Relaxed surfaces of BaSiO3 (P212121)

Miller indices refer to the conventional cell with roughly a = 4.6 Å, b = 5.7 Å, c = 12.7 Å. A slab's termination, or an adsorbate's site, needn't be the most stable one. Unless it was free, the lattice is the bulk crystal's, which may come from another functional.

A (001) slab (4 Ba, 12 O and 4 Si atoms), relaxed in r2SCAN+rVV10:
20
Lattice="4.5724 0 0 0 5.5915 0 0 0 26.1063" pbc="T T F"
O 1.094 3.335 7.949
Ba 3.32 1.787 8.261
O 1.101 0.432 8.757
Si 0.796 4.47 9.016
O 3.731 4.421 9.4
O 1.442 4.074 10.521
Si 3.066 3.926 10.844
O 3.361 2.351 11.011
Ba 1.02 1.042 11.679
O 3.406 4.915 12.055
O 1.167 2.119 14.052
Ba 3.552 3.838 14.427
O 1.212 5.147 15.096
Si 1.506 1.13 15.263
O 3.13 1.278 15.585
O 0.841 1.625 16.707
Si 3.776 1.674 17.09
O 3.472 3.228 17.35
Ba 1.253 4.583 17.845
O 3.478 0.539 18.157

A (001) slab (8 Ba, 24 O and 8 Si atoms), relaxed in r2SCAN+rVV10 with the first 20 atoms held:
40
Lattice="4.5724 0 0 0 5.5915 0 0 0 38.4567" pbc="T T F"
O 1.191 2.19 14.075
Ba 3.532 3.847 14.378
O 1.19 5.176 14.935
Si 1.502 1.127 15.228
O 3.126 1.226 15.589
O 0.84 1.57 16.692
Si 3.788 1.669 17.053
O 3.477 3.212 17.346
Ba 1.246 4.54 17.904
O 3.477 0.606 18.206
O 1.096 3.402 20.25
Ba 3.327 1.744 20.553
O 1.096 0.416 21.111
Si 0.785 4.465 21.404
O 3.732 4.366 21.764
O 1.446 4.021 22.867
Si 3.071 3.923 23.228
O 3.382 2.38 23.521
Ba 1.041 1.051 24.079
O 3.382 4.986 24.381
O 1.095 3.336 7.95
Ba 3.314 1.785 8.277
O 1.092 0.433 8.773
Si 0.791 4.468 9.02
O 3.724 4.407 9.394
O 1.435 4.067 10.524
Si 3.06 3.934 10.844
O 3.363 2.365 11.05
Ba 1.024 1.04 11.711
O 3.399 4.949 12.034
O 1.174 2.153 26.423
Ba 3.548 3.835 26.746
O 1.21 5.161 27.407
Si 1.512 1.138 27.612
O 3.137 1.272 27.933
O 0.848 1.611 29.063
Si 3.781 1.672 29.436
O 3.48 3.229 29.684
Ba 1.258 4.581 30.18
O 3.477 0.541 30.506

A (111) slab (16 Ba, 48 O and 16 Si atoms), relaxed in r2SCAN+rVV10 with the first 34 atoms held:
80
Lattice="7.223 0 0 2.8944 12.8476 0 0 0 29.2526" pbc="T T F"
O 2.597 6.099 12.232
O 8.24 9.785 12.288
Ba 4.484 12.187 12.308
O 7.582 2.646 12.41
O 6.268 8.085 12.724
Si 3.223 4.739 12.793
Ba 7.055 5.598 12.882
O 8.942 12.267 13.125
Ba 5.071 1.842 13.191
Ba 3.573 8.189 13.46
Si 7.288 9.074 13.458
O 4.614 4.818 13.581
Si 1.356 2.592 13.661
O 2.376 1.364 13.759
O 2.118 4.063 13.842
O 6.526 10.418 14.083
O 8.285 8.457 14.547
O 4.03 10.92 14.705
O 7.627 2.575 15.03
Si 5.421 10.435 15.332
O 6.925 5.124 15.635
O 5.346 8.81 15.69
Ba 8.812 11.211 15.711
O 4.687 1.671 15.813
O 3.374 7.11 16.127
Si 7.551 3.764 16.195
Ba 4.16 4.623 16.285
O 6.047 11.292 16.528
Ba 2.177 0.867 16.593
Ba 7.902 7.214 16.862
Si 4.394 8.099 16.86
O 1.72 3.843 16.983
Si 5.685 1.617 17.064
O 6.704 0.389 17.162
O 6.268 0.06 8.346
O 7.089 4.81 8.327
O 3.548 10.648 8.762
Ba 3.832 0.428 8.922
O 5.128 6.843 8.853
O 3.066 3.093 9.1
Si 3.001 12.145 9.199
Si 6.147 5.673 9.293
Ba 2.481 6.154 9.396
O 9.092 8.685 9.611
Ba 7.577 2.704 9.673
O 1.3 0.172 9.802
Si 2.935 9.758 10.036
Ba 6.425 8.729 10.131
O 5.143 4.595 10.154
Si 4.157 3.298 10.251
O 7.181 6.283 10.424
O 5.068 1.99 10.49
O 9.431 11.303 10.611
O 4.036 9.462 11.143
O 6.929 11.905 11.25
O 3.296 3.564 11.642
Si 8.287 11.409 11.927
O 6.418 3.076 17.223
O 3.529 9.415 17.368
O 5.371 7.561 17.99
O 8.676 10.541 18.39
O 4.71 1.664 18.513
Si 2.685 9.583 18.788
O 2.175 8.056 19.101
O 2.124 0.85 19.204
O 4.461 4.345 19.153
O 7.635 6.069 19.192
Ba 6.285 10.149 19.335
Si 5.058 2.99 19.717
Si 3.597 0.903 19.785
Ba 1.59 3.942 19.769
Ba 9.8 12.64 19.838
O 3.663 10.23 19.883
O 6.517 2.721 20.233
Si 8.412 7.137 20.171
Ba 4.922 6.654 20.314
O 7.198 12.439 20.267
O 3.874 2.266 20.668
O 7.263 8.127 20.736
O 2.283 6.301 21.011

A (011) slab (12 Ba, 36 O and 12 Si atoms), relaxed in r2SCAN+rVV10 with the first 24 atoms held:
60
Lattice="4.5724 0 0 0 13.5572 0 0 0 30.2866" pbc="T T F"
Ba 3.327 4.632 12.185
O 3.477 8.158 12.199
Ba 1.041 1.134 13.008
O 1.19 11.164 12.994
O 1.096 5.591 13.57
Ba 1.246 8.198 13.639
O 3.382 2.19 13.988
Si 1.502 11.534 14.52
O 3.126 11.246 14.759
Si 0.785 4.979 15.014
O 1.191 13.023 15.013
O 3.732 4.609 15.073
O 1.446 3.462 15.214
Si 3.071 3.093 15.273
O 3.477 8.606 15.274
O 0.84 10.383 15.528
Si 3.788 10.095 15.766
O 1.096 5.882 16.299
Ba 3.532 13.431 16.647
O 3.382 2.481 16.717
Ba 3.327 6.938 17.279
O 3.477 10.465 17.293
Ba 1.041 3.44 18.102
O 1.19 13.47 18.088
O 1.236 8.723 7.922
Ba 1.09 12.601 8.17
O 1.113 3.627 8.606
Ba 1.308 6.097 8.654
O 3.422 13.304 8.986
Si 1.532 9.279 9.364
O 3.14 9.101 9.764
O 1.18 10.801 9.795
O 1.481 1.199 9.903
Si 0.805 2.759 9.888
O 3.781 2.314 9.954
Si 3.094 0.848 10.14
O 3.544 6.42 10.067
O 0.872 8.207 10.498
Si 3.819 7.902 10.663
O 1.117 3.449 11.321
O 3.317 0.235 11.606
Ba 3.524 11.169 11.57
O 1.031 7.836 18.681
Ba 1.238 10.46 18.717
O 3.404 4.623 18.966
Si 1.533 0.17 19.623
O 3.158 13.422 19.788
Si 0.808 7.223 20.147
O 1.257 1.651 20.219
O 1.495 5.758 20.333
Si 3.092 5.312 20.399
O 3.767 6.873 20.384
O 3.466 10.828 20.491
O 0.854 12.528 20.523
Si 3.818 12.35 20.923
O 1.136 8.325 21.301
Ba 3.594 1.974 21.633
O 3.399 4.444 21.681
Ba 3.376 9.027 22.117
O 3.523 12.906 22.365

A (110) slab (12 Ba, 36 O and 12 Si atoms), relaxed in r2SCAN+rVV10 with the first 20 atoms held:
60
Lattice="7.223 0 0 0 12.3504 0 0 0 25.7254" pbc="T T F"
O 6.268 10.285 11.44
O 2.597 8.241 11.513
O 3.298 5.624 11.634
Si 0.065 11.438 11.872
O 6.526 0.551 12.103
Ba 3.573 10.587 12.118
Ba 7.055 7.938 12.277
Si 3.223 7.088 12.427
O 4.03 1.205 12.563
O 0.359 4.97 12.636
O 1.062 11.145 13.089
O 4.614 7.38 13.163
Si 5.421 0.912 13.299
Ba 1.589 1.763 13.449
Ba 5.071 4.412 13.608
O 2.118 6.727 13.622
Si 1.356 5.263 13.854
O 5.346 11.799 14.091
O 6.047 2.066 14.212
O 2.376 4.11 14.286
O 5.036 8.036 8.132
O 7.133 6.093 8.16
O 1.567 10.123 8.259
O 1.865 0.498 8.476
Ba 2.371 7.587 8.656
Ba 6.105 10.295 8.729
Si 6.152 7.138 8.884
Si 2.203 11.329 9.014
O 6.503 1.03 9.105
O 3.172 4.853 9.186
Si 0.756 0.99 9.633
O 3.673 11.274 9.602
O 7.158 8.126 9.725
Ba 4.156 1.778 9.882
Ba 0.532 4.471 10.04
O 5.315 6.338 10.123
Si 4.234 5.117 10.342
O 1.437 2.098 10.542
O 1.034 11.781 10.454
O 5.121 3.876 10.871
O 3.523 10.051 14.854
O 7.207 8.273 15.184
O 0.387 5.606 15.271
Si 4.41 11.292 15.384
O 3.329 0.163 15.603
Ba 0.889 10.646 15.685
Ba 4.488 7.953 15.844
O 1.486 1.95 16.001
O 4.971 5.098 16.123
Si 0.665 7.166 16.092
O 5.472 11.029 16.54
O 2.141 7.206 16.62
Si 6.441 5.153 16.711
Si 2.492 0.963 16.842
Ba 2.539 4.119 16.996
Ba 6.273 1.412 17.069
O 6.779 6.673 17.25
O 7.077 3.948 17.467
O 3.608 1.861 17.593
O 1.511 12.269 17.565

A (132) slab (28 Ba, 84 O and 28 Si atoms), relaxed in r2SCAN+rVV10 with the first 57 atoms held:
140
Lattice="14.3075 0 0 6.5689 13.2768 0 0 0 29.1295" pbc="T T F"
Ba 13.904 9.995 12.301
O 7.264 2.112 12.371
Si 11.302 2.787 12.37
O 12.95 2.841 12.609
Ba 7.818 12.333 12.589
O 10.61 11.162 12.801
O 12.282 7.794 12.887
O 19.606 12.944 12.918
Si 5.32 5.538 12.978
Si 5.952 2.635 13.122
O 7.032 9.743 13.073
Si 13.819 4.131 13.209
Ba 9.86 8.669 13.325
O 6.199 4.233 13.527
O 12.594 5.234 13.451
O 3.809 5.516 13.503
Ba 17.949 10.648 13.464
O 16.236 8.631 13.687
O 10.545 2.833 13.78
O 6.112 6.783 13.754
Ba 8.797 0.719 13.964
O 8.725 6.113 14.033
Si 12.763 6.788 14.032
Ba 2.71 3.057 14.251
O 14.411 6.842 14.271
O 5.503 1.886 14.463
O 13.744 11.795 14.549
O 14.499 3.669 14.581
Si 6.781 9.539 14.641
O 1.924 0.467 14.735
Si 7.414 6.636 14.784
Si 15.281 8.132 14.871
Ba 11.321 12.67 14.987
Ba 12.842 1.372 15.126
O 14.055 9.235 15.113
O 7.66 8.234 15.19
O 5.271 9.517 15.165
O 17.697 12.632 15.349
O 12.007 6.834 15.442
O 7.573 10.784 15.417
Ba 10.258 4.72 15.626
O 10.186 10.114 15.696
Si 14.224 10.789 15.694
Ba 4.171 7.058 15.913
O 15.872 10.843 15.934
O 6.964 5.887 16.126
O 8.636 2.52 16.211
O 15.96 7.67 16.243
Si 1.673 0.263 16.303
O 3.385 4.468 16.397
Si 8.875 10.637 16.446
Si 16.742 12.133 16.534
Ba 6.213 3.394 16.65
O 0.163 0.241 16.828
Ba 14.303 5.373 16.788
O 15.516 13.236 16.775
O 9.121 12.235 16.852
O 14.265 9.485 8.162
O 9.206 10.653 8.167
Ba 11.697 9.865 8.347
Ba 19.93 11.865 8.625
O 18.828 9.748 8.936
O 10.863 7.625 9.058
O 16.614 8.166 9.1
Si 15.161 8.947 9.312
O 8.158 6.95 9.597
O 4.299 1.674 9.712
Si 8.788 10.658 9.686
O 15.63 12.946 9.651
Si 17.63 9.267 9.833
Si 9.541 7.633 9.998
O 16.259 10.34 9.999
Ba 6.787 0.659 10.117
O 7.25 10.902 10.114
O 13.41 0.531 10.408
Ba 14.862 2.558 10.39
O 14.444 8.204 10.543
O 9.275 9.25 10.458
O 9.623 11.863 10.492
O 12.282 11.404 10.608
Si 16.345 11.978 10.653
Ba 12.274 6.192 10.77
O 18.018 12.12 10.821
Ba 6.356 8.322 10.85
Si 3.882 1.567 11.225
O 10.885 3.876 11.276
O 18.048 8.816 11.305
O 5.568 5.816 11.434
O 9.981 6.926 11.409
Si 10.97 11.882 11.427
Si 12.323 0.112 11.536
Ba 8.403 4.91 11.605
O 2.325 1.576 11.694
O 11.148 1.221 11.815
O 4.631 0.195 11.857
Ba 16.546 6.723 11.856
O 14.786 4.591 11.994
O 15.759 11.869 12.148
O 4.614 2.734 12.156
O 12.456 3.442 16.88
O 2.485 1.531 17.045
O 13.435 10.897 17.088
Ba 11.625 8.647 17.303
O 5.075 0.809 17.384
Si 9.086 1.527 17.394
Ba 5.573 10.942 17.434
O 10.026 6.507 17.608
O 8.354 9.804 17.717
O 10.662 1.738 17.788
O 17.438 11.563 17.851
Si 3.204 4.289 17.972
Si 3.774 1.394 18.144
O 4.924 8.29 18.097
Si 11.732 2.942 18.236
Ba 7.693 7.336 18.339
O 4.135 3.016 18.404
Ba 15.587 9.201 18.431
O 16.045 4.197 18.595
O 8.113 1.602 18.685
O 10.696 4.171 18.731
O 4.085 5.646 18.675
O 14.535 6.829 18.827
Ba 13.147 12.752 18.78
Si 10.54 5.83 18.986
Ba 15.046 1.747 19.174
O 11.979 6.502 19.318
Si 4.314 7.4 19.268
O 12.695 2.453 19.393
O 6.491 4.508 19.409
O 3.239 0.72 19.458
O 13.141 8.902 19.457
Si 13.347 7.337 19.865
O 17.264 7.838 19.917
Si 5.197 5.157 20.074
O 9.364 5.916 20.072
O 5.511 6.817 20.224
Ba 8.577 3.587 20.374
Ba 15.948 5.776 20.851
O 4.23 4.606 21.156
O 13.797 6.911 21.326

A (121) slab (20 Ba, 60 O and 20 Si atoms), relaxed in r2SCAN+rVV10 with the first 39 atoms held:
100
Lattice="10.7187 0 0 3.9009 12.5786 0 0 0 28.4492" pbc="T T F"
Si 9.042 3.48 12.276
Si 6.244 11.631 12.255
Ba 11.707 8.879 12.396
O 9.837 4.911 12.586
O 3.757 8.535 12.584
O 9.017 9.41 12.588
O 5.911 10.057 12.687
O 9.861 2.206 12.789
Ba 1.911 2.456 13.091
O 4.601 3.02 13.111
O 12.345 5.478 13.094
Ba 4.223 6.032 13.17
O 7.707 3.657 13.259
O 7.084 6.292 13.416
Si 4.576 9.526 13.534
O 11.992 11.686 13.519
O 6.533 12.561 13.523
Ba 9.395 12.227 13.655
O 3.781 10.97 13.779
Si 7.374 4.957 14.247
Si 5.141 3.027 14.618
Si 13.062 11.179 14.597
Ba 7.807 8.427 14.738
O 5.936 4.458 14.928
O 10.574 8.083 14.926
O 5.116 8.958 14.93
O 12.729 9.605 15.029
O 5.96 1.754 15.131
Ba 8.728 2.004 15.433
O 8.444 5.026 15.436
O 11.419 2.568 15.453
Ba 11.04 5.579 15.512
O 3.806 3.205 15.601
O 3.184 5.84 15.758
Si 11.394 9.074 15.876
O 8.091 11.233 15.861
O 13.351 12.109 15.865
Ba 5.494 11.775 15.997
O 10.599 10.517 16.121
O 11.252 8.905 8.352
O 2.052 3.621 8.509
Ba 12.217 6.544 8.567
O 3.958 7.029 8.744
O 11.303 11.717 8.822
Ba 2.59 0.754 9.01
O 4.991 0.385 9.075
O 5.867 4.957 9.198
Si 11.451 10.136 9.286
Si 4.709 5.939 9.682
Si 10.052 12.199 9.816
Si 2.417 3.778 10.038
Ba 4.803 9.101 10.203
O 9.836 10.5 10.248
O 7.569 8.938 10.296
O 12.668 10.078 10.337
O 3.433 5.048 10.382
O 3.053 2.439 10.682
Ba 5.812 2.85 10.708
O 8.447 3.445 10.801
Ba 7.881 6.312 10.769
O 11.768 4.128 10.927
O 5.343 6.766 10.945
O 11.036 6.695 10.992
O 6.682 0.348 11.139
O 5.194 12.137 11.127
Si 8.446 9.921 11.173
Ba 9.305 0.095 11.374
O 7.707 11.398 11.439
Si 11.292 5.385 11.89
Si 3.482 4.516 16.612
Si 1.244 2.611 16.96
O 6.746 7.575 16.998
Si 9.173 10.803 16.975
Ba 4.037 7.914 17.11
O 1.987 4.051 17.215
O 11.885 8.489 17.286
O 2.119 1.413 17.543
Ba 4.959 1.637 17.65
O 8.701 9.32 17.584
O 4.638 4.551 17.717
O 7.683 2.326 17.798
O 10.479 2.818 17.919
Ba 7.237 5.212 17.899
O 9.59 11.834 18.115
Si 7.34 8.502 18.188
Ba 12.616 11.255 18.299
O 4.467 11.562 18.264
O 10.387 5.53 18.358
O 6.169 9.574 18.543
Si 8.921 2.274 18.799
Si 10.578 4.163 19.163
O 3.581 9.357 19.221
O 7.957 7.55 19.317
Ba 10.435 7.807 19.307
Si 4.866 10.35 19.321
O 9.271 0.928 19.52
O 9.019 3.684 19.631
Ba 1.139 0.867 20.065
O 11.689 3.725 20.153
O 5.301 11.052 20.675

A (211) slab (20 Ba, 60 O and 20 Si atoms), relaxed in r2SCAN+rVV10 with the first 40 atoms held:
100
Lattice="12.0817 0 0 -5.1756 12.5304 0 0 0 26.9883" pbc="T T F"
Ba 1.375 3.084 11.454
O 0.073 6.362 11.597
Ba 2.882 12.095 11.791
O 4.296 8.863 11.922
O 5.903 3.497 12.071
O 0.808 0.208 12.243
Ba 4.905 5.906 12.237
O -3.397 8.269 12.325
Si 4.801 2.379 12.379
Si 11.343 0.546 12.485
O 2.325 7.204 12.64
O 1.884 9.878 12.749
Si 2.986 8.722 12.831
O 9.392 5.705 12.856
O 11.183 2.121 13.007
O 5.461 1.012 13.064
O 3.491 2.815 13.189
Si 8.525 6.958 13.341
O 5.301 12.057 13.36
Ba 8.281 3.441 13.54
Ba 6.412 9.694 13.469
O 6.979 6.719 13.682
Ba -2.294 12.452 13.877
O -0.879 9.221 14.008
O 0.727 3.854 14.157
O 7.714 0.565 14.329
Ba -0.27 6.263 14.323
O 3.51 8.627 14.411
Si -0.375 2.737 14.465
Si 6.168 0.904 14.571
O -2.85 7.562 14.726
O -3.291 10.235 14.835
O 4.216 6.062 14.942
Si -2.19 9.079 14.917
O 6.008 2.478 15.092
O 0.286 1.369 15.15
O 10.397 3.173 15.275
Si 3.35 7.315 15.427
O 0.126 12.414 15.446
Ba 1.237 10.052 15.554
O 5.763 7.169 8.136
O 4.169 3.125 8.361
Ba 3.489 5.645 8.466
O 6.281 11.846 8.565
O 7.873 5.307 8.669
O 9.759 1.548 8.83
O 4.027 0.411 8.852
Si 3.427 1.937 9.053
Si 6.65 6.244 9.117
Si 10.203 0.006 9.194
O 1.884 1.865 9.29
Ba 6.732 2.998 9.397
Ba 4.977 9.264 9.429
O 3.843 11.552 9.52
Ba -3.581 11.691 9.712
O 5.533 5.298 9.848
O -2.594 8.726 9.901
O 1.826 7.733 10.033
O 6.322 0.292 10.186
O -0.914 3.452 10.187
Ba -2.109 5.735 10.208
Si 4.772 0.186 10.336
Si 10.085 2.317 10.275
O 7.269 7.195 10.388
O 4.222 1.776 10.839
O 2.514 5.298 10.832
Si 8.16 8.534 10.758
O 7.144 9.777 10.837
O 10.659 0.77 10.897
O 8.744 2.672 11.056
Si 1.636 6.625 11.182
O -1.188 11.633 11.194
Ba -0.347 9.165 11.361
Ba 3.077 3.737 15.724
O 1.798 7.137 15.685
Ba 9.549 0.517 16.107
O 6.048 9.585 16.072
O 7.685 4.133 16.338
Ba 6.673 6.441 16.355
Si 4.547 9.462 16.459
O 2.37 0.854 16.615
Si 6.617 2.942 16.643
O -1.649 9.011 16.555
O 3.593 10.649 16.708
Si 0.85 1.452 16.76
O 4.114 7.955 16.794
O -1.552 6.288 17.034
O 7.34 1.621 17.242
O 0.78 3.013 17.162
O 5.232 3.349 17.37
Ba -4.109 10.771 17.438
O -0.195 0.489 17.539
Ba 10.411 3.927 17.63
Si -2.156 7.646 17.582
O 8.358 7.83 17.741
Ba 4.773 0.581 17.894
O 0.504 10.328 17.933
Si -0.938 9.811 18.244
O -1.937 10.963 18.647
O -1.263 8.321 18.821

A (210) slab (20 Ba, 60 O and 20 Si atoms), relaxed in r2SCAN+rVV10 with the first 40 atoms held:
100
Lattice="12.0817 0 0 0 12.3504 0 0 0 26.7831" pbc="T T F"
O 8.666 1.205 11.389
O 2.486 4.11 11.549
O 1.779 6.727 11.459
O 7.501 5.624 11.589
Ba 8.057 10.587 11.578
Ba 1.375 1.763 11.841
Si 8.162 7.088 12.034
O 7.06 8.241 12.148
O 0.808 11.145 12.132
Si 1.619 5.263 12.239
Si 11.343 11.438 12.428
O 5.903 2.066 12.519
O 0.073 4.97 12.535
Si 4.801 0.912 12.633
Ba 11.588 7.938 12.826
Ba 4.905 4.412 13.089
O 10.477 10.285 13.118
O 5.461 11.799 13.078
O 11.183 0.551 13.208
O 4.296 7.38 13.278
O 3.491 1.205 13.505
O 8.685 6.727 13.575
O 9.392 4.11 13.665
O 2.325 5.624 13.705
Ba 2.882 10.587 13.694
Ba 8.281 1.763 13.957
Si 2.986 7.088 14.15
O 7.714 11.145 14.248
O 1.884 8.241 14.264
Si 8.525 5.263 14.355
Si 6.168 11.438 14.544
O 0.727 2.066 14.635
Si 11.707 0.912 14.749
O 6.979 4.97 14.651
Ba 6.412 7.938 14.942
Ba 11.811 4.412 15.205
O 5.301 10.285 15.234
O 0.286 11.799 15.194
O 6.008 0.551 15.324
O 11.202 7.38 15.394
O 11.549 11.004 8.281
O 4.289 2.212 8.79
Ba 9.715 7.823 8.803
O 3.928 11.819 8.873
O 9.632 0.526 9.01
Ba 3.03 4.553 9.028
O 2.539 7.409 9.113
Si 10.248 11.34 9.06
O 9.167 10.202 9.247
Si 3.447 0.987 9.289
O 7.183 6.841 9.292
O 0.491 5.613 9.421
O 1.905 1.059 9.497
O 7.891 4.186 9.458
Ba 1.521 10.336 9.501
Ba 6.766 1.948 9.743
Si 1.164 7.007 9.878
Si 6.961 5.399 9.978
O 0.095 8.219 10.041
O 6.267 11.446 10.08
O 5.373 5.022 10.199
Si 4.72 11.368 10.28
Si 10.01 1.059 10.548
Ba 4.816 7.743 10.638
O 11.104 2.179 10.654
Ba 10.241 4.532 10.899
O 10.662 11.828 10.888
O 4.234 0.542 11.021
O 3.924 10.193 10.992
O 9.516 7.393 11.231
O 10.353 1.218 15.552
O 3.863 4.018 15.791
O 3.553 6.718 15.762
O 9.207 5.652 15.896
Ba 9.628 10.708 15.885
Ba 2.971 1.568 16.145
O 8.765 8.355 16.129
Si 9.859 7.234 16.235
Si 3.067 5.193 16.503
O 2.414 11.198 16.584
O 7.692 2.044 16.742
O 1.519 5.27 16.703
Si 0.826 11.574 16.805
Si 6.623 0.832 16.905
Ba 1.021 8.123 17.04
Ba 6.266 4.161 17.282
O 5.882 7.235 17.286
O 11.977 10.361 17.325
O 7.296 11.788 17.363
O 0.604 0.666 17.491
O 10.702 4.027 17.537
Si 4.34 7.162 17.494
O 5.248 1.234 17.67
Si 9.621 5.164 17.723
O 10.237 6.701 17.773
Ba 4.757 10.728 17.755
O 3.859 5.643 17.91
Ba 10.154 1.648 17.98
O 3.497 8.387 17.993
O 8.319 4.829 18.502
